Relaxed structures: Cmcm YGe3(010) on R-3m RbHoSe2(10-14)

5 cells of YGe3(010) on 2 of RbHoSe2(10-14), with [10-2] along [1-210]; the film is strained by +4.3% and −4.6% in the plane and +0.4% along its normal. The learned potential PET-MAD placed the film on the substrate, for up to three pairs of terminations. DFT then relaxed up to 6 Å on each side of the interface, with the rest of the substrate held and the rest of the film rigid, and the same atoms of each slab alone.

The interface (60 Ge, 12 Ho, 12 Rb, 24 Se and 20 Y atoms), relaxed in r2SCAN+rVV10:
128
Lattice="8.3524 0 0 0 9.2543 0 0 0 50.4" pbc="T T F"
Rb 2.094 8.978 6.54
Rb 6.27 8.978 6.54
Se 0.002 2.468 6.551
Se 4.178 2.468 6.551
Ho 2.086 4.283 7.037
Ho 6.263 4.283 7.037
Se 0 6.285 7
Se 4.176 6.285 7
Se 2.087 4.351 9.797
Se 6.263 4.351 9.797
Rb 0.001 1.654 9.866
Rb 4.177 1.654 9.866
Ho 4.174 6.362 9.884
Ho 8.35 6.362 9.884
Se 2.087 8.289 10.092
Se 6.263 8.289 10.092
Se 0 6.275 12.794
Se 4.176 6.275 12.794
Rb 2.088 3.6 13.014
Rb 6.264 3.6 13.014
Ho 2.088 8.228 13.014
Ho 6.264 8.228 13.014
Se 0 0.926 13.234
Se 4.176 0.926 13.234
Se 2.088 8.159 15.881
Se 6.264 8.159 15.881
Ho 0 0.858 16.101
Ho 4.176 0.858 16.101
Rb 0 5.485 16.101
Rb 4.176 5.485 16.101
Se 2.088 2.811 16.321
Se 6.264 2.811 16.321
Se 0.02 0.793 18.975
Se 4.167 0.791 18.964
Rb 6.277 7.369 19.101
Ho 6.257 2.724 19.167
Ho 2.1 2.764 19.203
Rb 2.092 7.351 19.223
Se 4.201 4.7 19.354
Se 8.345 4.682 19.382
Rb 0.05 0.004 22.137
Rb 4.195 0.09 22.116
Se 6.226 2.629 22.111
Se 2.115 2.791 22.174
Ho 8.287 4.549 22.166
Ho 4.278 4.731 22.151
Se 6.365 6.627 22.351
Se 2.207 6.521 22.725
Y 5.372 2.54 25.044
Y 2.041 4.386 24.989
Y 6.945 6.357 25.142
Y 3.563 7.984 25.219
Y 0.306 0.739 25.426
Ge 7.857 3.56 25.666
Ge 2.875 1.592 25.847
Ge 4.49 5.282 25.81
Ge 6.101 9.045 25.845
Ge 1.06 7.2 26.013
Ge 6.185 4.402 27.405
Ge 4.484 0.706 27.523
Ge 1.137 2.631 27.465
Ge 2.811 6.218 27.516
Ge 7.766 8.144 27.62
Y 6.979 1.658 28.53
Y 3.667 3.487 28.489
Y 0.289 5.345 28.514
Y 5.286 7.187 28.537
Y 1.975 9.047 28.542
Ge 2.798 1.646 30.721
Ge 7.809 3.497 30.721
Ge 4.468 5.348 30.721
Ge 1.127 7.199 30.721
Ge 6.139 9.05 30.721
Ge 0.295 0.718 30.788
Ge 5.307 2.568 30.788
Ge 1.966 4.419 30.788
Ge 6.977 6.27 30.788
Ge 3.636 8.121 30.788
Ge 2.805 1.644 33.192
Ge 7.817 3.495 33.192
Ge 4.476 5.346 33.192
Ge 1.135 7.197 33.192
Ge 6.146 9.048 33.192
Ge 0.297 0.72 33.259
Ge 5.308 2.571 33.259
Ge 1.968 4.422 33.259
Ge 6.979 6.273 33.259
Ge 3.638 8.124 33.259
Y 4.471 0.718 35.497
Y 1.131 2.569 35.497
Y 6.142 4.42 35.497
Y 2.801 6.271 35.497
Y 7.812 8.122 35.497
Ge 6.977 1.643 36.479
Ge 3.636 3.494 36.479
Ge 0.295 5.345 36.479
Ge 5.307 7.196 36.479
Ge 1.966 9.046 36.479
Ge 0.295 0.718 38.069
Ge 5.307 2.568 38.069
Ge 1.966 4.419 38.069
Ge 6.977 6.27 38.069
Ge 3.636 8.121 38.069
Y 2.8 1.644 39.051
Y 7.812 3.495 39.051
Y 4.471 5.345 39.051
Y 1.13 7.196 39.051
Y 6.141 9.047 39.051
Ge 6.981 1.641 41.305
Ge 3.64 3.492 41.305
Ge 0.299 5.343 41.305
Ge 5.311 7.194 41.305
Ge 1.97 9.044 41.305
Ge 4.472 0.724 41.374
Ge 1.131 2.574 41.374
Ge 6.143 4.425 41.374
Ge 2.802 6.276 41.374
Ge 7.813 8.127 41.374
Ge 6.994 1.628 43.804
Ge 3.653 3.479 43.804
Ge 0.312 5.33 43.804
Ge 5.324 7.181 43.804
Ge 1.983 9.032 43.804
Ge 4.483 0.714 43.853
Ge 1.142 2.565 43.853
Ge 6.153 4.416 43.853
Ge 2.812 6.266 43.853
Ge 7.824 8.117 43.853

The strained slab of Cmcm YGe3(010) alone (60 Ge and 20 Y atoms), relaxed in r2SCAN+rVV10:
80
Lattice="8.3524 0 0 0 9.2543 0 0 0 32" pbc="T T F"
Y 0.299 0.731 6.654
Y 5.31 2.582 6.654
Y 1.969 4.433 6.654
Y 6.981 6.284 6.654
Y 3.64 8.135 6.654
Ge 2.805 1.657 7.274
Ge 7.816 3.507 7.274
Ge 4.475 5.358 7.274
Ge 1.134 7.209 7.274
Ge 6.146 9.06 7.274
Ge 4.475 0.731 8.954
Ge 1.134 2.582 8.954
Ge 6.146 4.433 8.954
Ge 2.805 6.284 8.954
Ge 7.816 8.135 8.954
Y 6.981 1.657 9.967
Y 3.64 3.507 9.967
Y 0.299 5.358 9.967
Y 5.311 7.209 9.967
Y 1.97 9.06 9.967
Ge 0.299 0.73 12.229
Ge 2.802 1.658 12.162
Ge 5.311 2.581 12.229
Ge 7.813 3.509 12.162
Ge 1.97 4.431 12.229
Ge 4.472 5.36 12.162
Ge 6.981 6.282 12.229
Ge 1.131 7.211 12.162
Ge 3.64 8.133 12.229
Ge 6.143 9.062 12.162
Ge 2.809 1.656 14.633
Ge 7.82 3.507 14.633
Ge 4.479 5.358 14.633
Ge 1.139 7.209 14.633
Ge 6.15 9.06 14.633
Ge 0.301 0.732 14.7
Ge 5.312 2.583 14.7
Ge 1.971 4.434 14.7
Ge 6.983 6.285 14.7
Ge 3.642 8.136 14.7
Y 4.475 0.73 16.938
Y 1.134 2.581 16.938
Y 6.146 4.432 16.938
Y 2.805 6.283 16.938
Y 7.816 8.134 16.938
Ge 6.981 1.655 17.92
Ge 3.64 3.506 17.92
Ge 0.299 5.357 17.92
Ge 5.311 7.208 17.92
Ge 1.97 9.059 17.92
Ge 0.299 0.73 19.51
Ge 5.31 2.58 19.51
Ge 1.97 4.431 19.51
Ge 6.981 6.282 19.51
Ge 3.64 8.133 19.51
Y 2.804 1.656 20.492
Y 7.815 3.507 20.492
Y 4.474 5.358 20.492
Y 1.133 7.208 20.492
Y 6.145 9.059 20.492
Ge 6.985 1.653 22.746
Ge 3.644 3.504 22.746
Ge 0.303 5.355 22.746
Ge 5.314 7.206 22.746
Ge 1.974 9.056 22.746
Ge 4.476 0.736 22.815
Ge 1.135 2.587 22.815
Ge 6.146 4.437 22.815
Ge 2.805 6.288 22.815
Ge 7.817 8.139 22.815
Ge 6.998 1.64 25.245
Ge 3.657 3.491 25.245
Ge 0.316 5.342 25.245
Ge 5.327 7.193 25.245
Ge 1.987 9.044 25.245
Ge 4.487 0.726 25.294
Ge 1.145 2.577 25.294
Ge 6.157 4.428 25.294
Ge 2.816 6.279 25.294
Ge 7.827 8.129 25.294

The interface (60 Ge, 12 Ho, 12 Rb, 24 Se and 20 Y atoms), relaxed in r2SCAN+rVV10:
128
Lattice="8.3524 0 0 0 9.2543 0 0 0 51.2" pbc="T T F"
Se 0.002 2.468 6.762
Se 4.178 2.468 6.762
Rb 2.094 8.978 6.751
Rb 6.27 8.978 6.751
Ho 2.086 4.283 7.249
Ho 6.263 4.283 7.249
Se 0 6.285 7.212
Se 4.176 6.285 7.212
Se 2.087 4.351 10.009
Se 6.263 4.351 10.009
Rb 0.001 1.654 10.078
Rb 4.177 1.654 10.078
Ho 4.174 6.362 10.095
Ho 8.35 6.362 10.095
Se 2.087 8.289 10.304
Se 6.263 8.289 10.304
Se 0 6.275 13.006
Se 4.176 6.275 13.006
Rb 2.088 3.6 13.226
Rb 6.264 3.6 13.226
Ho 2.088 8.228 13.226
Ho 6.264 8.228 13.226
Se 0 0.926 13.446
Se 4.176 0.926 13.446
Se 2.088 8.159 16.093
Se 6.264 8.159 16.093
Ho 0 0.858 16.313
Ho 4.176 0.858 16.313
Rb 0 5.485 16.313
Rb 4.176 5.485 16.313
Se 2.088 2.811 16.533
Se 6.264 2.811 16.533
Se 4.181 0.793 19.168
Se 8.347 0.8 19.179
Ho 2.095 2.745 19.391
Ho 6.262 2.749 19.388
Rb 6.273 7.394 19.403
Rb 2.07 7.408 19.469
Se 4.166 4.74 19.635
Se 0.006 4.698 19.662
Se 2.144 2.628 22.191
Se 6.239 2.64 22.214
Ho 0.031 4.431 22.5
Ho 4.196 4.524 22.48
Rb 4.237 9.233 22.537
Rb 8.347 0.036 22.566
Se 6.334 6.466 22.647
Se 2.008 6.516 22.883
Ge 5.933 6.654 25.145
Ge 1.474 6.84 25.336
Ge 8.116 3.241 25.356
Ge 6.284 0 25.541
Ge 4.376 4.607 25.52
Ge 2.897 0.888 25.598
Ge 4.976 2.163 25.695
Ge 0.408 0.939 25.816
Ge 1.875 4.411 25.858
Ge 3.769 7.853 25.916
Y 8.023 7.924 27.666
Y 6.391 4.101 27.771
Y 3.137 5.945 28.026
Y 4.736 0.389 28.137
Y 1.452 2.322 28.072
Ge 7.264 1.37 28.913
Ge 3.958 3.228 28.947
Ge 0.532 5.093 28.863
Ge 5.638 6.896 28.919
Ge 2.182 8.72 28.888
Ge 0.568 0.432 30.512
Ge 5.58 2.283 30.512
Ge 2.239 4.134 30.512
Ge 7.25 5.985 30.512
Ge 3.909 7.836 30.512
Y 3.073 1.359 31.494
Y 8.085 3.209 31.494
Y 4.744 5.06 31.494
Y 1.403 6.911 31.494
Y 6.414 8.762 31.494
Ge 7.247 1.361 33.731
Ge 3.906 3.212 33.731
Ge 0.565 5.063 33.731
Ge 5.577 6.914 33.731
Ge 2.236 8.764 33.731
Ge 4.745 0.432 33.798
Ge 1.404 2.283 33.798
Ge 6.415 4.134 33.798
Ge 3.074 5.985 33.798
Ge 8.085 7.836 33.798
Ge 7.254 1.359 36.202
Ge 3.914 3.21 36.202
Ge 0.573 5.061 36.202
Ge 5.584 6.911 36.202
Ge 2.243 8.762 36.202
Ge 4.746 0.435 36.27
Ge 1.405 2.286 36.27
Ge 6.417 4.137 36.27
Ge 3.076 5.988 36.27
Ge 8.087 7.838 36.27
Y 0.568 0.433 38.508
Y 5.58 2.284 38.508
Y 2.239 4.135 38.508
Y 7.25 5.985 38.508
Y 3.909 7.836 38.508
Ge 3.074 1.358 39.49
Ge 8.086 3.209 39.49
Ge 4.745 5.059 39.49
Ge 1.404 6.91 39.49
Ge 6.415 8.761 39.49
Ge 4.736 0.429 41.087
Ge 1.395 2.28 41.087
Ge 6.406 4.131 41.087
Ge 3.065 5.982 41.087
Ge 8.076 7.833 41.087
Y 7.238 1.36 42.006
Y 3.897 3.21 42.006
Y 0.556 5.061 42.006
Y 5.567 6.912 42.006
Y 2.226 8.763 42.006
Ge 3.254 1.212 44.431
Ge 8.265 3.063 44.431
Ge 4.924 4.914 44.431
Ge 1.583 6.765 44.431
Ge 6.595 8.616 44.431
Ge 0.629 0.647 44.465
Ge 5.64 2.497 44.465
Ge 2.299 4.348 44.465
Ge 7.311 6.199 44.465
Ge 3.97 8.05 44.465

The strained slab of Cmcm YGe3(010) alone (60 Ge and 20 Y atoms), relaxed in r2SCAN+rVV10:
80
Lattice="8.3524 0 0 0 9.2543 0 0 0 33.6" pbc="T T F"
Ge 8.253 3.847 6.925
Ge 6.383 8.37 7.039
Ge 1.596 7.489 7.44
Ge 3.149 1.724 7.696
Ge 2.276 3.975 7.659
Ge 4.503 5.03 7.691
Ge 7.852 6.233 7.743
Ge 1.037 0.544 7.801
Ge 4.098 7.42 7.845
Ge 7.119 1.502 8.167
Y 4.718 0.401 9.838
Y 6.416 4.17 9.83
Y 1.34 2.367 10.132
Y 8.045 7.968 10.084
Y 2.968 6.049 10.167
Ge 3.923 3.237 10.919
Ge 5.546 6.934 10.942
Ge 7.183 1.417 11.007
Ge 0.482 5.101 10.99
Ge 2.232 8.825 10.979
Ge 0.539 0.472 12.568
Ge 5.551 2.323 12.568
Ge 2.21 4.174 12.568
Ge 7.221 6.025 12.568
Ge 3.88 7.876 12.568
Y 3.045 1.398 13.55
Y 8.056 3.249 13.55
Y 4.715 5.1 13.55
Y 1.374 6.951 13.55
Y 6.385 8.802 13.55
Ge 7.218 1.401 15.787
Ge 3.877 3.252 15.787
Ge 0.536 5.103 15.787
Ge 5.548 6.953 15.787
Ge 2.207 8.804 15.787
Ge 4.716 0.472 15.854
Ge 1.375 2.323 15.854
Ge 6.386 4.174 15.854
Ge 3.045 6.025 15.854
Ge 8.057 7.876 15.854
Ge 4.717 0.475 18.326
Ge 7.226 1.399 18.258
Ge 1.376 2.326 18.326
Ge 3.885 3.25 18.258
Ge 6.388 4.177 18.326
Ge 0.544 5.101 18.258
Ge 3.047 6.027 18.326
Ge 5.555 6.951 18.258
Ge 8.058 7.878 18.326
Ge 2.214 8.802 18.258
Y 0.539 0.473 20.564
Y 5.551 2.324 20.564
Y 2.21 4.175 20.564
Y 7.221 6.025 20.564
Y 3.88 7.876 20.564
Ge 3.045 1.398 21.546
Ge 8.057 3.248 21.546
Ge 4.716 5.099 21.546
Ge 1.375 6.95 21.546
Ge 6.386 8.801 21.546
Ge 4.707 0.469 23.143
Ge 1.366 2.32 23.143
Ge 6.377 4.171 23.143
Ge 3.036 6.022 23.143
Ge 8.048 7.873 23.143
Y 7.209 1.4 24.062
Y 3.868 3.25 24.062
Y 0.527 5.101 24.062
Y 5.538 6.952 24.062
Y 2.197 8.803 24.062
Ge 0.6 0.686 26.521
Ge 3.225 1.252 26.487
Ge 5.611 2.537 26.521
Ge 8.236 3.103 26.487
Ge 2.27 4.388 26.521
Ge 4.895 4.954 26.487
Ge 7.282 6.239 26.521
Ge 1.554 6.805 26.487
Ge 3.941 8.09 26.521
Ge 6.566 8.655 26.487

The strained slab of Cmcm YGe3(010) alone (60 Ge and 20 Y atoms), relaxed in r2SCAN+rVV10:
80
Lattice="8.3524 0 0 0 9.2543 0 0 0 32" pbc="T T F"
Ge 7.95 1.184 6.747
Ge 2.262 1.806 6.694
Ge 4.604 3.039 6.745
Ge 7.271 3.664 6.693
Ge 1.259 4.895 6.747
Ge 3.924 5.52 6.694
Ge 6.273 6.741 6.746
Ge 0.582 7.374 6.696
Ge 2.938 8.58 6.747
Ge 5.598 9.223 6.694
Ge 5.51 0.279 9.154
Ge 8.057 0.957 9.243
Ge 2.169 2.128 9.153
Ge 4.715 2.81 9.242
Ge 7.18 3.981 9.152
Ge 1.375 4.658 9.241
Ge 3.839 5.828 9.155
Ge 6.385 6.511 9.242
Ge 0.498 7.682 9.156
Ge 3.046 8.359 9.243
Y 3.797 1.037 11.501
Y 0.456 2.888 11.501
Y 5.467 4.739 11.501
Y 2.127 6.589 11.501
Y 7.138 8.44 11.501
Ge 1.292 0.111 12.483
Ge 6.303 1.962 12.483
Ge 2.962 3.812 12.483
Ge 7.973 5.663 12.483
Ge 4.632 7.514 12.483
Ge 7.973 1.036 14.073
Ge 4.632 2.887 14.073
Ge 1.291 4.738 14.073
Ge 6.303 6.589 14.073
Ge 2.962 8.44 14.073
Y 5.467 0.112 15.055
Y 2.126 1.962 15.055
Y 7.137 3.813 15.055
Y 3.796 5.664 15.055
Y 0.455 7.515 15.055
Ge 1.288 0.114 17.293
Ge 6.3 1.965 17.293
Ge 2.959 3.816 17.293
Ge 7.97 5.667 17.293
Ge 4.629 7.517 17.293
Ge 3.797 1.036 17.36
Ge 0.456 2.887 17.36
Ge 5.468 4.738 17.36
Ge 2.127 6.589 17.36
Ge 7.138 8.44 17.36
Ge 1.296 0.112 19.764
Ge 3.799 1.039 19.831
Ge 6.307 1.963 19.764
Ge 0.458 2.89 19.831
Ge 2.966 3.814 19.764
Ge 5.469 4.741 19.831
Ge 7.978 5.665 19.764
Ge 2.128 6.591 19.831
Ge 4.636 7.515 19.764
Ge 7.14 8.442 19.831
Y 7.974 1.036 22.035
Y 4.633 2.887 22.035
Y 1.293 4.738 22.035
Y 6.304 6.588 22.035
Y 2.963 8.439 22.035
Ge 5.47 0.112 23.051
Ge 2.129 1.962 23.051
Ge 7.14 3.813 23.051
Ge 3.799 5.664 23.051
Ge 0.458 7.515 23.051
Ge 3.799 1.038 24.751
Ge 0.458 2.889 24.751
Ge 5.469 4.74 24.751
Ge 2.128 6.591 24.751
Ge 7.14 8.442 24.751
Y 1.292 0.115 25.287
Y 6.304 1.966 25.287
Y 2.963 3.817 25.287
Y 7.974 5.668 25.287
Y 4.633 7.518 25.287
